Relaxed surfaces of Sc3GaO (Pm-3m)

Miller indices refer to the conventional cell with roughly a = 4.4 Å. A slab's termination, or an adsorbate's site, needn't be the most stable one. Unless it was free, the lattice is the bulk crystal's, which may come from another functional.

A (100) slab (4 Ga, 4 O and 12 Sc atoms), relaxed in r2SCAN+rVV10 with the first 10 atoms held:
20
Lattice="4.3246 0 0 0 4.3246 0 0 0 30.0361" pbc="T T F"
Ga 0 0 11.775
Sc 2.162 2.162 11.775
Sc 2.162 0 13.937
Sc 0 2.162 13.937
O 2.162 2.162 13.937
Ga 0 0 16.099
Sc 2.162 2.162 16.099
Sc 2.162 0 18.262
Sc 0 2.162 18.262
O 2.162 2.162 18.262
Sc 2.162 2.162 7.366
Ga 0 0 7.663
Sc 2.162 0 9.574
Sc 0 2.162 9.574
O 2.162 2.162 9.588
Sc 2.162 2.162 20.418
Ga 0 0 20.477
Sc 2.162 0 22.578
Sc 0 2.162 22.578
O 2.162 2.162 22.657

A (110) slab (5 Ga, 5 O and 15 Sc atoms), relaxed in r2SCAN+rVV10:
25
Lattice="4.3246 0 0 0 6.1159 0 0 0 30.1898" pbc="T T F"
Sc 2.162 1.842 7.709
O 2.162 0.086 8.921
Sc 0 6.013 8.886
Ga 0 2.932 9.122
Sc 2.162 4.436 10.292
Sc 2.162 1.401 10.651
O 2.162 3.068 12.022
Ga 0 6.083 12.01
Sc 0 3.075 12.074
Sc 2.162 4.634 13.515
Sc 2.162 1.586 13.623
Sc 0 0.008 15.095
Ga 0 3.075 15.095
O 2.162 6.107 15.095
Sc 2.162 1.586 16.567
Sc 2.162 4.634 16.674
Sc 0 3.075 18.116
O 2.162 3.068 18.167
Ga 0 6.083 18.18
Sc 2.162 1.401 19.539
Sc 2.162 4.436 19.897
Ga 0 2.932 21.068
O 2.162 0.086 21.268
Sc 0 6.013 21.304
Sc 2.162 1.842 22.481

A (111) slab (6 Ga, 6 O and 18 Sc atoms), relaxed in r2SCAN+rVV10 with the first 10 atoms held:
30
Lattice="6.1159 0 0 3.058 5.2965 0 0 0 28.6325" pbc="T T F"
Ga 0 0 12.444
Sc 3.058 0 12.444
Sc 1.529 2.648 12.444
Sc 4.587 2.648 12.444
O 3.058 1.766 13.692
Sc 1.529 0.883 14.94
Sc 4.587 0.883 14.94
Sc 3.058 3.531 14.94
Ga 6.116 3.531 14.94
O 0 0 16.189
Sc 1.512 0.873 7.344
Sc 4.604 0.873 7.344
Sc 3.058 3.551 7.344
Ga 6.116 3.531 7.542
O 0 0 8.706
Ga 3.058 1.766 9.891
Sc 6.116 1.769 9.933
Sc 4.59 4.412 9.933
Sc 7.642 4.412 9.933
O 6.116 3.531 11.2
Ga 3.058 1.766 17.432
Sc 6.116 1.765 17.462
Sc 4.587 4.414 17.462
Sc 7.645 4.414 17.462
O 6.116 3.531 18.726
Ga 0 0 19.78
Sc 4.594 2.653 20.094
Sc 7.637 2.653 20.094
Sc 6.116 5.288 20.094
O 3.058 1.766 20.968

A (221) slab (16 Ga, 16 O and 48 Sc atoms), relaxed in r2SCAN+rVV10:
80
Lattice="6.1159 0 0 0 18.3478 0 0 0 26.4323" pbc="T T F"
O 0.058 1.125 7.697
Sc 4.112 5.523 7.801
Sc 1.082 14.675 7.9
Sc 0.091 3.07 8.033
Ga 0.116 12.091 8.248
Sc 3.15 12.219 8.181
Ga 3.165 2.98 8.297
Sc 1.585 0.363 8.717
Sc 4.671 9.509 8.712
Sc 4.625 0.478 8.754
O 5.949 5.064 8.836
Sc 1.575 9.617 8.768
O 2.918 14.216 8.936
Sc 0.067 7.034 9.584
Sc 3.132 16.228 9.647
Ga 3.087 7.157 9.73
Ga 0.057 16.366 9.783
Sc 4.858 13.835 10.042
Sc 1.702 4.621 10.09
O 0.042 9.119 10.276
O 3.097 18.311 10.28
Sc 4.739 4.456 10.511
Sc 1.76 13.625 10.65
Ga 3.091 11.077 10.911
Ga 0.017 1.999 11.034
Sc 3.011 1.998 11.022
Sc 6.087 11.157 11.03
Sc 4.584 8.629 11.72
O 3.032 4.052 11.769
Sc 1.524 8.618 11.762
O 6.069 13.223 11.798
Sc 1.549 17.828 11.767
Sc 4.614 17.865 11.773
Ga 0.002 6.13 12.489
Sc 3.062 6.09 12.515
Ga 3.06 15.377 12.537
Sc 6.082 15.284 12.561
Sc 4.248 12.816 12.925
Sc 1.345 3.633 13.057
O 3.079 8.137 13.201
O 0.021 17.346 13.232
Sc 4.403 3.502 13.376
Sc 1.19 12.667 13.507
Sc 0.004 1.045 13.918
Ga 3.06 1.005 13.943
Ga 0.002 10.106 13.896
Sc 3.024 10.199 13.871
O 3.011 12.26 14.634
O 6.09 3.084 14.663
Sc 1.556 7.618 14.659
Sc 4.606 7.655 14.666
Sc 1.526 16.854 14.712
Sc 4.582 16.865 14.67
Ga 3.075 5.137 15.398
Sc 6.069 5.137 15.411
Sc 3.029 14.326 15.402
Ga 0.033 14.406 15.522
Sc 4.818 11.858 15.783
Sc 1.681 2.679 15.921
O 0.039 7.172 16.153
O 3.1 16.364 16.157
Sc 4.76 2.515 16.343
Sc 1.8 11.648 16.39
Ga 3.115 9.117 16.649
Ga 0.029 18.326 16.702
Sc 3.125 0.101 16.848
Sc 0.074 9.255 16.785
O 5.976 11.267 17.496
O 2.891 2.071 17.596
Sc 1.567 6.657 17.678
Sc 4.643 6.772 17.716
Sc 4.633 15.866 17.664
Sc 1.613 15.974 17.72
Ga 0.107 4.155 18.135
Ga 3.174 13.392 18.184
Sc 0.092 13.264 18.252
Sc 3.149 4.065 18.399
Sc 4.14 10.808 18.532
Sc 1.054 1.613 18.631
O 3.116 6.01 18.736

A (311) slab (8 Ga, 8 O and 24 Sc atoms), relaxed in r2SCAN+rVV10 with the first 16 atoms held:
40
Lattice="6.1159 0 0 3.058 10.1421 0 0 0 25.3314" pbc="T T F"
O 6.116 5.532 10.71
Sc 1.529 4.149 11.362
Sc 4.587 4.149 11.362
Sc 3.058 9.22 11.362
Ga 6.116 9.22 11.362
O 3.058 2.766 12.014
Sc 1.529 1.383 12.666
Sc 4.587 1.383 12.666
Ga 3.058 6.454 12.666
Sc 6.116 6.454 12.666
O 0 0 13.318
Sc 3.058 3.688 13.97
Ga 6.116 3.688 13.97
Sc 4.587 8.759 13.97
Sc 7.645 8.759 13.97
O 6.116 7.376 14.622
Sc 3.058 7.19 7.465
Ga 6.116 7.381 7.728
O 3.058 0.762 8.3
Sc 4.578 9.687 8.576
Sc 7.654 9.687 8.576
Sc 6.116 4.592 8.712
Ga 3.058 4.759 9.017
O 3.058 8.314 9.384
Sc 3.058 1.987 9.847
Sc 4.598 6.937 10.075
Sc 7.634 6.937 10.075
Ga 6.116 1.843 10.163
Sc 6.116 0.984 15.222
Ga 3.058 0.935 15.3
Sc 4.552 5.982 15.3
Sc 7.68 5.982 15.3
O 3.058 4.597 15.974
Sc 1.529 3.199 16.548
Sc 4.587 3.199 16.548
Ga 3.058 8.401 16.482
Sc 6.116 8.142 16.703
O 6.116 1.894 17.284
Sc 1.538 0.401 17.735
Sc 4.578 0.401 17.735

A (211) slab (12 Ga, 12 O and 36 Sc atoms), relaxed in r2SCAN+rVV10:
60
Lattice="6.1159 0 0 0 14.9809 0 0 0 25.4931" pbc="T T F"
Sc 1.518 0.154 7.547
Sc 4.598 0.154 7.547
Sc 3.058 2.655 8.175
O 0 13.779 8.342
Ga 0 2.437 8.426
Sc 3.058 9.783 8.384
O 0 6.179 8.539
Ga 0 10.158 8.595
Sc 1.531 5.077 9.113
Sc 4.585 5.077 9.113
Sc 1.518 12.447 9.095
Sc 4.598 12.447 9.095
Sc 0 7.655 9.863
O 3.058 11.229 10.04
Ga 3.058 0.031 10.052
O 3.058 3.768 10.058
Ga 3.058 7.494 10.212
Sc 0 14.917 10.189
Sc 1.522 2.501 10.94
Sc 4.593 2.501 10.94
Sc 1.537 10.02 11.018
Sc 4.579 10.02 11.018
Sc 3.058 4.992 11.842
Sc 3.058 12.521 11.808
O 0 1.257 11.878
Ga 0 4.968 11.875
O 0 8.732 11.854
Ga 0 12.491 11.865
Sc 1.512 7.447 12.686
Sc 4.603 7.447 12.686
Sc 1.545 0.044 12.807
Sc 4.57 0.044 12.807
Ga 3.058 2.522 13.619
O 3.058 6.233 13.616
Ga 3.058 9.981 13.628
O 3.058 13.739 13.639
Sc 0 2.499 13.651
Sc 0 9.95 13.686
Sc 1.521 12.451 14.475
Sc 4.595 12.451 14.475
Sc 1.536 4.989 14.553
Sc 4.58 4.989 14.553
Sc 3.058 7.554 15.304
Ga 0 14.977 15.281
O 0 3.723 15.435
Ga 0 7.46 15.441
O 0 11.242 15.453
Sc 3.058 14.816 15.63
Sc 1.527 2.413 16.38
Sc 4.589 2.413 16.38
Sc 1.54 10.024 16.398
Sc 4.576 10.024 16.398
Ga 3.058 12.313 16.898
O 3.058 1.311 16.954
Ga 3.058 5.054 17.067
Sc 0 12.688 17.109
O 3.058 8.693 17.151
Sc 0 4.836 17.318
Sc 1.54 7.336 17.946
Sc 4.576 7.336 17.946

A (211) slab (6 Ga, 6 O and 18 Sc atoms), relaxed in r2SCAN+rVV10 with the first 10 atoms held:
30
Lattice="6.1159 0 0 0 7.4904 0 0 0 24.6103" pbc="T T F"
O 0 1.248 10.981
Ga 0 4.994 10.981
Sc 3.058 4.994 10.981
Sc 1.529 0 11.864
Sc 4.587 0 11.864
Sc 0 2.497 12.747
Ga 3.058 2.497 12.747
O 3.058 6.242 12.747
Sc 1.529 4.994 13.629
Sc 4.587 4.994 13.629
Sc 3.058 2.34 7.476
Ga 0 2.646 7.726
O 0 6.145 7.683
Sc 1.541 4.994 8.16
Sc 4.575 4.994 8.16
Sc 0 0.093 9.032
O 3.058 3.75 9.182
Ga 3.058 0.013 9.346
Sc 1.527 2.522 10.109
Sc 4.589 2.522 10.109
Sc 3.058 0.039 14.455
O 0 3.743 14.538
Ga 0 7.469 14.559
Sc 1.564 2.474 15.412
Sc 4.552 2.474 15.412
Ga 3.058 5.048 16.187
O 3.058 1.218 16.303
Sc 0 4.857 16.412
Sc 1.533 7.363 17.07
Sc 4.583 7.363 17.07

A (311) slab (16 Ga, 16 O and 48 Sc atoms), relaxed in r2SCAN+rVV10:
80
Lattice="10.5931 0 0 -3.531 11.7111 0 0 0 25.3314" pbc="T T F"
O 5.139 11.13 7.662
Sc 0.658 3.419 8.122
Sc -1.097 9.223 8.129
Sc 7.182 0.568 8.242
Sc 6.318 3.51 8.182
Sc 5.437 6.424 8.184
Sc 4.529 9.353 8.245
Ga 1.902 0.573 8.364
Ga 0.098 6.418 8.361
O 5.363 1.645 8.731
O 3.608 7.448 8.73
Sc 6.439 11.521 9.169
Sc 3.529 2.663 9.259
Sc 2.64 5.591 9.262
Sc 8.161 5.656 9.264
Sc 1.76 8.493 9.265
Sc 0.874 11.457 9.261
Ga 8.793 2.667 9.502
Ga 7.034 8.494 9.503
O 1.769 3.731 9.989
O 0.012 9.582 9.984
Ga 5.323 4.799 10.65
Ga 3.509 10.64 10.709
Sc 6.109 1.846 10.771
Sc 0.919 1.885 10.758
Sc 0.032 4.791 10.771
Sc -0.854 7.739 10.775
Sc 4.343 7.693 10.772
Sc -1.72 10.647 10.762
O 7.06 11.71 11.329
O 8.816 5.853 11.374
Sc 8.807 1.046 11.932
Sc 6.15 9.851 11.933
Ga 3.546 1.069 12.007
Sc 2.692 4.005 11.957
Sc 7.918 3.992 11.965
Ga 1.778 6.924 12.008
Sc 7.038 6.905 11.966
Sc 0.927 9.862 11.966
O 7.066 2.119 12.665
O 5.293 7.995 12.666
Ga -0.012 3.19 13.323
Ga -1.78 9.045 13.325
Sc 0.838 0.253 13.366
Sc 6.208 0.263 13.399
Sc 5.32 3.209 13.365
Sc -0.927 6.109 13.374
Sc 4.441 6.122 13.366
Sc 3.552 9.068 13.4
O 3.543 4.261 13.958
O 1.768 10.116 14.002
Sc 2.62 2.375 14.556
Sc 8.015 2.421 14.559
Sc 1.733 5.323 14.561
Sc 0.847 8.229 14.573
Sc 6.249 8.268 14.561
Sc -0.045 11.179 14.57
Ga 5.319 11.185 14.622
Ga 7.036 5.315 14.682
O 1.753 0.532 15.347
O -0.004 6.383 15.342
Ga 5.325 1.621 15.828
Ga 3.565 7.447 15.829
Sc 0.005 1.621 16.066
Sc -0.874 4.524 16.069
Sc 4.198 4.458 16.068
Sc -1.763 7.451 16.073
Sc -2.64 10.368 16.07
Sc 2.389 10.304 16.163
O 8.751 2.666 16.602
O 6.996 8.469 16.6
Ga 1.668 3.696 16.971
Ga -0.137 9.541 16.967
Sc 7.829 0.761 17.086
Sc 6.921 3.69 17.147
Sc 6.04 6.604 17.149
Sc 5.176 9.546 17.089
Sc 2.863 0.891 17.202
Sc 1.108 6.695 17.21
O 3.689 10.695 17.67

A (111) slab (12 Ga, 12 O and 36 Sc atoms), relaxed in r2SCAN+rVV10:
60
Lattice="6.1159 0 0 0 10.5931 0 0 0 29.8809" pbc="T T F"
O 0 10.589 7.684
Sc 1.536 0.898 8.545
Sc 4.58 0.898 8.545
Sc 3.058 3.522 8.581
Sc 1.508 6.185 8.579
Sc 4.608 6.185 8.579
Sc 0 8.818 8.566
Ga 0 3.56 8.804
Ga 3.058 8.8 8.83
O 3.058 1.772 9.919
O 0 7.058 9.949
Ga 3.058 5.295 11.139
Ga 0 0.002 11.201
Sc 1.524 2.645 11.173
Sc 4.592 2.645 11.173
Sc 0 5.295 11.187
Sc 1.529 7.948 11.181
Sc 4.587 7.948 11.181
Sc 3.058 10.586 11.159
O 0 3.53 12.446
O 3.058 8.83 12.448
Sc 0 1.765 13.693
Ga 3.058 1.767 13.686
Sc 1.529 4.413 13.691
Sc 4.587 4.413 13.691
Ga 0 7.061 13.695
Sc 3.058 7.061 13.69
Sc 1.529 9.712 13.693
Sc 4.587 9.712 13.693
O 0 0.001 14.944
O 3.058 5.296 14.937
Sc 1.529 0.884 16.19
Sc 4.587 0.884 16.19
Ga 0 3.529 16.195
Sc 3.058 3.531 16.188
Sc 1.529 6.177 16.188
Sc 4.587 6.177 16.188
Sc 0 8.828 16.191
Ga 3.058 8.829 16.186
O 3.058 1.767 17.435
O 0 7.059 17.433
Ga 0 0.002 18.742
Sc 3.058 0.001 18.694
Sc 1.534 2.652 18.708
Sc 4.582 2.652 18.708
Sc 0 5.303 18.722
Ga 3.058 5.294 18.68
Sc 1.529 7.942 18.7
Sc 4.587 7.942 18.7
O 3.058 8.831 19.932
O 0 3.524 19.962
Ga 3.058 1.737 21.077
Ga 0 7.09 21.051
Sc 0 1.775 21.3
Sc 1.522 4.398 21.336
Sc 4.594 4.398 21.336
Sc 3.058 7.071 21.315
Sc 1.55 9.704 21.302
Sc 4.566 9.704 21.302
O 3.058 5.3 22.197

A (311) slab (8 Ga, 8 O and 24 Sc atoms), relaxed in r2SCAN+rVV10 with the first 15 atoms held:
40
Lattice="6.1159 0 0 3.058 10.1421 0 0 0 24.6794" pbc="T T F"
O 3.058 2.766 10.71
Sc 1.529 1.383 11.362
Sc 4.587 1.383 11.362
Ga 3.058 6.454 11.362
Sc 6.116 6.454 11.362
O 0 0 12.014
Sc 3.058 3.688 12.666
Ga 6.116 3.688 12.666
Sc 4.587 8.759 12.666
Sc 7.645 8.759 12.666
O 6.116 7.376 13.318
Ga 3.058 0.922 13.97
Sc 6.116 0.922 13.97
Sc 4.587 5.993 13.97
Sc 7.645 5.993 13.97
Sc 6.116 4.378 7.471
Sc 4.579 9.82 7.518
Sc 7.653 9.82 7.518
Ga 3.058 4.717 7.715
O 3.058 8.357 8.093
Sc 3.058 2.051 8.621
Sc 4.577 6.917 8.637
Sc 7.654 6.917 8.637
Ga 6.116 1.811 8.853
O 6.116 5.547 9.344
Ga 6.116 9.251 9.997
Sc 1.516 4.18 10.099
Sc 4.6 4.18 10.099
Sc 3.058 9.206 10.086
O 3.058 4.612 14.681
Ga 3.058 8.335 15.166
Sc 1.518 3.242 15.386
Sc 4.598 3.242 15.386
Sc 6.116 8.102 15.473
O 6.116 1.79 15.97
Ga 6.116 5.419 16.322
Sc 1.534 0.369 16.512
Sc 4.582 0.369 16.512
Sc 3.058 5.73 16.572
O 6.116 9.382 17.039

A (221) slab (8 Ga, 8 O and 24 Sc atoms), relaxed in r2SCAN+rVV10 with the first 15 atoms held:
40
Lattice="6.1159 0 0 3.058 9.1739 0 0 0 25.7115" pbc="T T F"
O 3.058 0 11.054
Sc 1.529 4.587 11.054
Sc 4.587 4.587 11.054
Sc 3.058 2.039 11.775
Ga 6.116 2.039 11.775
O 3.058 4.077 12.495
Sc 4.587 8.664 12.495
Sc 7.645 8.664 12.495
Sc 3.058 6.116 13.216
Ga 6.116 6.116 13.216
Sc 1.529 3.568 13.937
Sc 4.587 3.568 13.937
O 3.058 8.155 13.937
Ga 3.058 1.019 14.658
Sc 6.116 1.019 14.658
Sc 3.058 8.305 7.318
Ga 6.116 8.033 7.677
Sc 4.602 5.639 8.083
Sc 7.63 5.639 8.083
O 6.116 0.96 8.251
Sc 6.116 3.029 8.732
Ga 3.058 3.136 9.017
Sc 1.576 0.552 9.539
Sc 4.54 0.552 9.539
O 6.116 5.064 9.613
Ga 3.058 7.115 10.312
Sc 6.116 7.119 10.356
O 6.116 3.036 15.446
Sc 4.593 7.686 15.383
Sc 7.639 7.686 15.383
Sc 6.116 5.117 15.961
Ga 3.058 5.117 16.08
O 6.116 7.126 16.78
Sc 1.532 2.603 16.985
Sc 4.584 2.603 16.985
Ga 3.058 9.016 17.477
Sc 6.116 9.127 17.745
O 3.058 1.921 18.042
Sc 4.617 6.495 18.225
Sc 7.615 6.495 18.225

A (310) slab (8 Ga, 8 O and 24 Sc atoms), relaxed in r2SCAN+rVV10 with the first 15 atoms held:
40
Lattice="4.3246 0 0 0 13.6756 0 0 0 26.5243" pbc="T T F"
Sc 2.162 6.154 11.553
Sc 2.162 12.992 11.553
Sc 0 4.103 12.236
O 2.162 4.103 12.236
Ga 0 10.941 12.236
Sc 2.162 2.051 12.92
Sc 2.162 8.889 12.92
Sc 0 0 13.604
O 2.162 0 13.604
Ga 0 6.838 13.604
Sc 2.162 4.786 14.288
Sc 2.162 11.624 14.288
Ga 0 2.735 14.972
Sc 0 9.573 14.972
O 2.162 9.573 14.972
Sc 2.162 11.272 7.524
Ga 0 9.603 8.369
Sc 2.162 0.651 8.759
Sc 2.162 7.495 8.776
Sc 0 12.272 9.534
O 2.162 12.289 9.464
Ga 0 5.581 9.716
Sc 2.162 3.588 10.056
Sc 2.162 10.249 10.258
Ga 0 1.374 10.795
Sc 0 8.196 10.879
O 2.162 8.194 10.87
Sc 2.162 0.696 15.637
Sc 2.162 7.496 15.769
O 2.162 5.431 16.372
Ga 0 12.353 16.356
Sc 0 5.508 16.523
Sc 2.162 3.387 17.005
Sc 2.162 10.166 17.064
Ga 0 8.345 17.499
Sc 0 1.387 17.66
O 2.162 1.385 17.776
Sc 2.162 12.995 18.345
Sc 0 10.81 19.035
O 2.162 11.042 19.012
